Relaxed crystal structures

Sc2Re3Fe (P63/mmc), relaxed in r2SCAN:
{"group": "P6_3/mmc", "cell": {"a": 5.184, "c": 8.531}, "sites": [["Sc", "4f", "1/3", "2/3", 0.0651], ["Re", "6h", 0.8307, 0.6614, 0.25], ["Fe", "2a", 0, 0, 0]]}

TiFe2 (P63/mmc), relaxed in PBE:
{"group": "P6_3/mmc", "cell": {"a": 4.769, "c": 7.761}, "sites": [["Ti", "4f", "1/3", "2/3", 0.0623], ["Fe", "6h", 0.8309, 0.6618, 0.25], ["Fe", "2a", 0, 0, 0]]}

Sc2Mn3Fe (Cmcm), relaxed in r2SCAN:
{"group": "Cmcm", "cell": {"a": 5.311, "b": 8.63, "c": 8.368}, "sites": [["Sc", "8f", 0, 0.3384, 0.0616], ["Mn", "4c", 0, 0.8407, 0.25], ["Mn", "8g", 0.2484, 0.0957, 0.25], ["Fe", "4a", 0, 0, 0]]}

Hf2Mn3Fe (P63/mmc), relaxed in r2SCAN:
{"group": "P6_3/mmc", "cell": {"a": 5.074, "c": 8.254}, "sites": [["Hf", "4f", "1/3", "2/3", 0.0632], ["Mn", "6h", 0.8318, 0.6636, 0.25], ["Fe", "2a", 0, 0, 0]]}

Sc2FeOs3 (P63/mmc), relaxed in r2SCAN:
{"group": "P6_3/mmc", "cell": {"a": 5.191, "c": 8.261}, "sites": [["Sc", "4f", "1/3", "2/3", 0.0678], ["Os", "6h", 0.8292, 0.6584, 0.25], ["Fe", "2a", 0, 0, 0]]}

Sc2FeIr3 (P63/mmc), relaxed in r2SCAN:
{"group": "P6_3/mmc", "cell": {"a": 5.316, "c": 7.882}, "sites": [["Sc", "4f", "1/3", "2/3", 0.0628], ["Ir", "6h", 0.8297, 0.6594, 0.25], ["Fe", "2a", 0, 0, 0]]}

Y2FeIr3 (P63/mmc), relaxed in r2SCAN:
{"group": "P6_3/mmc", "cell": {"a": 5.459, "c": 8.161}, "sites": [["Y", "4f", "1/3", "2/3", 0.0633], ["Ir", "6h", 0.8315, 0.663, 0.25], ["Fe", "2a", 0, 0, 0]]}

Ca2FePt3 (P63/mmc), relaxed in r2SCAN:
{"group": "P6_3/mmc", "cell": {"a": 5.539, "c": 8.254}, "sites": [["Ca", "4f", "1/3", "2/3", 0.0648], ["Pt", "6h", 0.8319, 0.6638, 0.25], ["Fe", "2a", 0, 0, 0]]}

Th2FeOs3 (P63/mmc), relaxed in r2SCAN:
{"group": "P6_3/mmc", "cell": {"a": 5.517, "c": 8.516}, "sites": [["Th", "4f", "1/3", "2/3", 0.0688], ["Os", "6h", 0.8319, 0.6638, 0.25], ["Fe", "2a", 0, 0, 0]]}

Y2FeRh3 (P63/mmc), relaxed in r2SCAN:
{"group": "P6_3/mmc", "cell": {"a": 5.489, "c": 8.055}, "sites": [["Y", "4f", "1/3", "2/3", 0.0593], ["Rh", "6h", 0.8329, 0.6658, 0.25], ["Fe", "2a", 0, 0, 0]]}

Ti2Mn3Fe (P63/mmc), relaxed in r2SCAN:
{"group": "P6_3/mmc", "cell": {"a": 4.832, "c": 7.82}, "sites": [["Ti", "4f", "1/3", "2/3", 0.0657], ["Mn", "6h", 0.8297, 0.6594, 0.25], ["Fe", "2a", 0, 0, 0]]}

Ta2Mn3Fe (P63/mmc), relaxed in r2SCAN:
{"group": "P6_3/mmc", "cell": {"a": 4.877, "c": 7.911}, "sites": [["Ta", "4f", "1/3", "2/3", 0.0657], ["Mn", "6h", 0.8305, 0.661, 0.25], ["Fe", "2a", 0, 0, 0]]}

Nb2Mn3Fe (P63/mmc), relaxed in r2SCAN:
{"group": "P6_3/mmc", "cell": {"a": 4.912, "c": 7.963}, "sites": [["Nb", "4f", "1/3", "2/3", 0.0658], ["Mn", "6h", 0.8304, 0.6608, 0.25], ["Fe", "2a", 0, 0, 0]]}

Nb2Mn3Fe (C2), relaxed in r2SCAN:
{"group": "C2", "cell": {"a": 8.569, "b": 4.903, "c": 4.966, "beta": 125.12}, "sites": [["Nb", "4c", 0.1272, 0, 0.8774], ["Mn", "2a", 0, 0.5184, 0], ["Mn", "4c", 0.2444, 0.2894, 0.4946], ["Fe", "2b", 0, 0.5307, 0.5]]}

Nb2Mn3Fe (Ama2), relaxed in r2SCAN:
{"group": "Ama2", "cell": {"a": 8.132, "b": 8.614, "c": 4.916}, "sites": [["Nb", "8c", 0.0611, 0.1698, 0], ["Mn", "4a", 0, 0, 0.4843], ["Mn", "4b", 0.25, 0.4179, 0.6978], ["Mn", "4b", 0.25, 0.4249, 0.2164], ["Fe", "4b", 0.25, 0.1742, 0.4683]]}
